Relaxed structures: I4/mcm SrS2(100) on P2/c YTaO4(11-1)

2 cells of SrS2(100) on 2 of YTaO4(11-1), with [001] along [011]; the film is strained by +3.8% and −4.5% in the plane and +0.4% along its normal. The learned potential PET-MAD placed the film on the substrate, for up to three pairs of terminations. DFT then relaxed up to 6 Å on each side of the interface, with the rest of the substrate held and the rest of the film rigid, and the same atoms of each slab alone.

The interface (96 O, 48 S, 24 Sr, 24 Ta and 24 Y atoms), relaxed in r2SCAN+rVV10:
216
Lattice="-3.6012 6.6743 0 -10.2496 -6.6743 0 0 0 50.4" pbc="T T F"
O -9.333 -1.92 7.088
O -6.009 4.754 7.088
O -10.331 -5.815 7.388
O -7.006 0.859 7.388
O -12.423 -1.536 7.498
O -5.497 -1.536 7.498
O -11.115 1.313 7.822
O -4.189 1.313 7.822
Ta -10.659 -2.573 8.214
Y -9.018 0.474 8.227
Y -2.093 0.474 8.227
O -8.749 2.734 8.207
O -1.823 2.734 8.207
Ta -7.335 4.101 8.214
Y -7.253 -3.045 8.29
Ta -12.552 0.176 8.344
Ta -5.627 0.176 8.344
Y -3.928 3.629 8.29
O -9.341 -3.522 9.173
O -6.016 3.153 9.173
O -10.707 -0.987 9.265
O -7.398 -0.956 9.311
O -3.782 -0.987 9.265
O -4.074 5.718 9.311
O -12.646 0.606 10.306
O -5.72 0.606 10.306
O -6.944 -3.523 10.509
O -9.069 0.8 10.485
O -2.144 0.8 10.485
O -3.62 3.152 10.509
O -11.166 -3.044 11.159
Ta -7.41 -0.443 11.214
O -7.842 3.631 11.159
Ta -4.086 6.231 11.214
Y -9.058 -3.971 11.349
Y -5.734 2.704 11.349
Y -10.877 -0.733 11.486
Y -3.952 -0.733 11.486
O -8.771 -1.642 11.646
Ta -9.189 2.43 11.582
Ta -2.264 2.43 11.582
O -5.446 5.032 11.646
O -10.836 -5.447 12.315
O -12.965 -1.195 12.251
O -6.039 -1.195 12.251
O -7.512 1.227 12.315
O -10.91 1.342 12.476
O -3.984 1.342 12.476
O -9.312 2.903 13.501
O -2.387 2.903 13.501
O -9.109 -3.656 13.662
O -10.582 -1.234 13.725
O -3.656 -1.234 13.725
O -5.785 3.018 13.662
O -7.84 -0.791 14.346
O -4.516 5.884 14.346
Ta -11.011 1.825 14.392
Ta -4.086 1.825 14.392
Y -12.674 -1.685 14.516
Y -5.748 -1.685 14.516
Y -10.873 -5.164 14.617
Y -7.549 1.51 14.617
Ta -9.211 -2 14.741
Ta -5.887 4.674 14.741
O -12.382 0.616 14.787
O -5.457 0.616 14.787
O -9.641 1.059 15.408
O -2.715 1.059 15.408
O -7.512 -3.193 15.471
O -4.188 3.481 15.471
O -10.91 -3.078 15.632
O -7.585 3.596 15.632
O -9.313 -1.517 16.657
O -2.387 -1.517 16.657
O -12.71 -1.402 16.818
O -5.785 -1.402 16.818
O -10.582 -5.654 16.882
O -7.258 1.02 16.882
Ta -11.011 -2.595 17.549
Ta -4.086 -2.595 17.549
O -11.441 1.463 17.502
O -4.516 1.463 17.502
Y -9.349 0.569 17.673
Y -2.424 0.568 17.673
Y -7.549 -2.91 17.773
Y -4.224 3.764 17.773
Ta -12.812 0.254 17.897
Ta -5.887 0.254 17.897
O -9.058 2.87 17.944
O -2.133 2.87 17.944
O -9.641 -3.361 18.564
O -11.113 -0.939 18.628
O -4.188 -0.939 18.628
O -6.316 3.313 18.564
O -7.586 -0.824 18.789
O -4.261 5.85 18.789
O -9.312 -5.938 19.814
O -5.988 0.737 19.814
O -7.241 -3.374 20.035
O -2.483 0.844 19.985
O -9.386 0.856 19.967
O -3.939 3.296 20.044
O -11.424 -2.95 20.571
O -8.11 3.734 20.621
Ta -0.755 -0.352 20.719
Ta -7.678 -0.342 20.719
Y -9.346 -3.86 20.798
Y -6.044 2.815 20.821
Y -4.252 -0.655 20.926
Y -11.165 -0.636 20.894
Ta -9.465 2.521 21.043
Ta -2.53 2.54 21.024
O -9.053 -1.544 21.202
O -5.743 5.129 21.248
O -6.32 -1.11 21.725
O -0.823 1.339 21.718
O -2.98 5.523 21.66
O -7.78 1.326 21.76
O -11.153 1.483 21.896
O -4.287 1.473 21.915
O -2.538 3.001 22.944
O -5.901 -3.671 22.988
O -9.512 -3.602 23.104
O -10.969 -1.211 23.075
O -6.238 3.06 23.15
O -4.061 -1.185 23.183
O -1.051 -0.555 23.571
O -8.047 -0.573 23.671
Ta -7.62 -4.686 23.802
Ta -4.354 1.952 23.79
Ta -9.414 -1.831 23.899
Ta -6.025 4.891 23.884
Y -12.927 -1.506 24.063
Y -6.054 -1.495 24.131
O -12.615 0.756 24.091
Y -0.895 1.593 24.05
Y -7.848 1.588 24.153
O -5.71 0.795 24.39
O -3.015 1.099 24.732
O -4.401 3.676 24.669
O -7.757 -3.014 24.784
O -9.989 1.097 24.839
O -10.073 -1.824 25.585
O -2.706 -1.513 25.646
S -8.25 3.61 26.316
S -9.832 -6.308 26.422
S -2.199 3.158 26.469
S -7.449 -0.259 26.555
Sr -3.324 0.285 27.127
Sr -8.667 -3.119 27.233
Sr -10.444 0.062 27.159
Sr -5.183 3.639 27.204
S -5.898 -3.841 27.808
S -6.16 0.682 27.908
S -11.44 -2.751 28.13
S -0.624 -0.267 28.127
S -3.242 -1.949 29.449
S -8.34 -5.29 29.54
S -8.865 -1.066 29.496
S -3.758 2.274 29.558
Sr -6.034 -1.495 30.227
Sr -7.838 1.83 30.219
Sr -11.166 -4.838 30.31
Sr -12.964 -1.506 30.367
S -7.083 -4.42 30.998
S -10.071 -1.888 31.018
S -2.033 -1.132 30.976
S -4.998 1.424 31.037
S -9.647 -6.1 32.583
S -4.522 -2.763 32.583
S -7.562 -0.25 32.584
S -2.437 3.088 32.584
Sr -8.601 -3.174 33.328
Sr -10.405 0.164 33.325
Sr -3.476 0.163 33.328
Sr -5.28 3.501 33.325
S -5.762 -3.588 34.072
S -11.442 -2.764 34.068
S -0.637 -0.251 34.072
S -6.317 0.573 34.068
S -8.324 -5.255 35.646
S -3.199 -1.918 35.646
S -8.885 -1.094 35.646
S -3.761 2.243 35.646
Sr -11.167 -4.842 36.387
Sr -12.964 -1.506 36.39
Sr -6.042 -1.505 36.387
Sr -7.839 1.832 36.39
S -7.079 -4.433 37.131
S -10.125 -1.92 37.134
S -1.954 -1.095 37.131
S -5 1.417 37.134
S -9.624 -6.076 38.672
S -4.499 -2.739 38.672
S -7.58 -0.27 38.667
S -2.455 3.067 38.667
Sr -8.6 -3.175 39.478
Sr -10.402 0.161 39.482
Sr -3.476 0.162 39.478
Sr -5.277 3.498 39.482
S -5.718 -3.552 40.184
S -11.486 -2.802 40.182
S -0.593 -0.215 40.184
S -6.361 0.535 40.182
S -8.234 -5.199 41.868
S -3.109 -1.862 41.868
S -8.965 -1.152 41.868
S -3.841 2.185 41.868
Sr -11.163 -4.846 42.418
Sr -12.965 -1.511 42.407
Sr -6.038 -1.509 42.418
Sr -7.84 1.826 42.407
S -6.985 -4.308 43.318
S -10.215 -2.05 43.317
S -1.861 -0.971 43.318
S -5.09 1.288 43.317

The slab of P2/c YTaO4(11-1) alone (96 O, 24 Ta and 24 Y atoms), relaxed in r2SCAN+rVV10:
144
Lattice="-3.6012 6.6743 0 -10.2496 -6.6743 0 0 0 32" pbc="T T F"
O -9.333 -1.92 6.941
O -6.009 4.754 6.941
O -10.331 -5.815 7.242
O -7.006 0.859 7.242
O -12.423 -1.536 7.352
O -5.497 -1.536 7.352
O -11.115 1.313 7.675
O -4.189 1.313 7.675
Y -7.253 -3.045 8.143
Ta -10.659 -2.573 8.067
Y -9.018 0.474 8.081
Y -2.093 0.474 8.081
O -8.749 2.734 8.06
O -1.823 2.734 8.06
Y -3.928 3.629 8.143
Ta -7.335 4.101 8.067
Ta -12.552 0.176 8.197
Ta -5.627 0.176 8.197
O -9.341 -3.522 9.026
O -6.016 3.153 9.026
O -10.707 -0.987 9.118
O -3.782 -0.987 9.118
O -7.398 -0.956 9.164
O -4.074 5.718 9.164
O -12.646 0.606 10.159
O -5.72 0.606 10.159
O -9.069 0.8 10.338
O -2.144 0.8 10.338
O -6.944 -3.523 10.363
O -3.62 3.152 10.363
O -11.166 -3.044 11.013
O -7.842 3.631 11.013
Ta -7.41 -0.443 11.068
Ta -4.086 6.231 11.068
Y -9.058 -3.971 11.203
Y -5.734 2.704 11.203
Y -10.877 -0.733 11.339
Y -3.952 -0.733 11.339
Ta -9.189 2.43 11.435
Ta -2.264 2.43 11.435
O -8.771 -1.642 11.5
O -5.446 5.032 11.5
O -12.965 -1.195 12.105
O -6.039 -1.195 12.105
O -10.836 -5.447 12.168
O -7.512 1.227 12.168
O -10.91 1.342 12.329
O -3.984 1.342 12.329
O -9.312 2.903 13.355
O -2.387 2.903 13.355
O -9.109 -3.656 13.515
O -5.785 3.018 13.515
O -10.582 -1.234 13.579
O -3.656 -1.234 13.579
O -7.84 -0.791 14.2
Ta -11.011 1.825 14.246
Ta -4.086 1.825 14.246
O -4.516 5.884 14.2
Y -12.674 -1.685 14.37
Y -5.748 -1.685 14.37
Y -10.873 -5.164 14.471
Y -7.549 1.51 14.471
Ta -9.211 -2 14.594
O -12.382 0.616 14.641
O -5.457 0.616 14.641
Ta -5.887 4.674 14.594
O -7.512 -3.193 15.325
O -9.641 1.059 15.262
O -2.715 1.059 15.262
O -4.188 3.481 15.325
O -10.91 -3.078 15.486
O -7.585 3.596 15.486
O -9.313 -1.517 16.511
O -2.387 -1.517 16.511
O -10.582 -5.654 16.735
O -12.71 -1.402 16.672
O -5.785 -1.402 16.672
O -7.258 1.02 16.735
Ta -11.011 -2.595 17.402
Ta -4.086 -2.595 17.402
O -11.441 1.463 17.356
O -4.516 1.463 17.356
Y -9.349 0.569 17.526
Y -2.424 0.568 17.526
Y -7.549 -2.91 17.627
Y -4.224 3.764 17.627
Ta -12.812 0.254 17.751
Ta -5.887 0.254 17.751
O -9.058 2.87 17.797
O -2.133 2.87 17.797
O -9.641 -3.361 18.418
O -6.316 3.313 18.418
O -11.113 -0.939 18.481
O -4.188 -0.939 18.481
O -7.586 -0.824 18.642
O -4.261 5.85 18.642
O -9.312 -5.938 19.668
O -5.988 0.737 19.668
O -9.385 0.858 19.836
O -2.46 0.858 19.837
O -7.248 -3.382 19.901
O -3.923 3.292 19.901
O -11.444 -2.952 20.502
O -8.12 3.723 20.502
Ta -7.706 -0.342 20.56
Ta -0.781 -0.341 20.56
Y -9.339 -3.86 20.657
Y -6.014 2.814 20.657
Y -11.163 -0.622 20.788
Y -4.238 -0.621 20.788
Ta -9.484 2.525 20.936
Ta -2.559 2.526 20.936
O -9.053 -1.546 20.999
O -5.728 5.128 20.998
O -6.35 -1.067 21.636
O -3.026 5.608 21.636
O -7.825 1.288 21.667
O -0.9 1.288 21.667
O -11.178 1.48 21.833
O -4.253 1.48 21.834
O -5.898 -3.634 22.842
O -2.574 3.041 22.842
O -9.516 -3.602 22.88
O -6.193 3.073 22.881
O -10.88 -1.067 22.964
O -3.954 -1.067 22.963
Ta -7.66 -4.759 23.791
Ta -4.336 1.917 23.791
Ta -9.557 -2.012 23.927
Y -12.959 -1.539 23.859
Y -6.031 -1.54 23.86
O -8.142 -0.642 23.941
O -1.218 -0.64 23.941
Y -7.867 1.621 23.924
Y -0.942 1.623 23.925
Ta -6.234 4.663 23.927
O -9.101 -5.894 24.318
O -5.776 0.78 24.318
O -7.802 -3.053 24.642
O -4.478 3.622 24.642
O -9.892 1.222 24.75
O -2.967 1.223 24.75
O -10.889 -2.656 25.049
O -7.567 4.023 25.049

The strained slab of I4/mcm SrS2(100) alone (48 S and 24 Sr atoms), relaxed in r2SCAN+rVV10:
72
Lattice="-3.6012 6.6743 0 -10.2496 -6.6743 0 0 0 30.24" pbc="T T F"
S -9.542 -5.989 6.672
S -4.418 -2.652 6.672
S -7.657 -0.409 6.674
S -2.533 2.929 6.673
Sr -8.599 -3.199 7.581
Sr -10.402 0.137 7.584
Sr -3.474 0.138 7.58
Sr -5.276 3.475 7.585
S -5.675 -3.562 8.116
S -11.523 -2.834 8.115
S -0.551 -0.225 8.116
S -6.398 0.503 8.115
S -8.274 -5.237 9.796
S -3.149 -1.9 9.796
S -8.928 -1.161 9.795
S -3.803 2.176 9.795
Sr -11.163 -4.866 10.493
Sr -12.963 -1.53 10.496
Sr -6.038 -1.529 10.493
Sr -7.838 1.807 10.496
S -7.059 -4.431 11.312
S -10.141 -1.964 11.316
S -1.935 -1.094 11.313
S -5.016 1.373 11.315
S -9.645 -6.123 12.847
S -4.52 -2.786 12.847
S -7.56 -0.273 12.848
S -2.435 3.064 12.848
Sr -8.599 -3.197 13.591
Sr -10.403 0.14 13.589
Sr -3.474 0.14 13.591
Sr -5.278 3.478 13.589
S -5.76 -3.612 14.335
S -11.44 -2.787 14.332
S -0.635 -0.275 14.335
S -6.315 0.55 14.332
S -8.322 -5.279 15.91
S -3.197 -1.941 15.91
S -8.883 -1.118 15.909
S -3.758 2.22 15.909
Sr -11.165 -4.865 16.651
Sr -12.962 -1.529 16.654
Sr -6.04 -1.528 16.651
Sr -7.837 1.809 16.654
S -7.077 -4.456 17.394
S -10.123 -1.943 17.398
S -1.952 -1.119 17.394
S -4.998 1.394 17.398
S -9.622 -6.1 18.935
S -4.497 -2.762 18.935
S -7.578 -0.293 18.931
S -2.453 3.044 18.931
Sr -8.598 -3.198 19.741
Sr -10.399 0.138 19.746
Sr -3.473 0.139 19.741
Sr -5.275 3.475 19.746
S -5.716 -3.575 20.447
S -11.484 -2.825 20.445
S -0.591 -0.238 20.447
S -6.359 0.512 20.445
S -8.232 -5.222 22.131
S -3.107 -1.885 22.131
S -8.963 -1.176 22.131
S -3.838 2.162 22.131
Sr -11.161 -4.869 22.681
Sr -12.963 -1.534 22.671
Sr -6.036 -1.532 22.681
Sr -7.838 1.803 22.671
S -6.983 -4.331 23.582
S -10.213 -2.073 23.58
S -1.858 -0.994 23.582
S -5.088 1.264 23.58
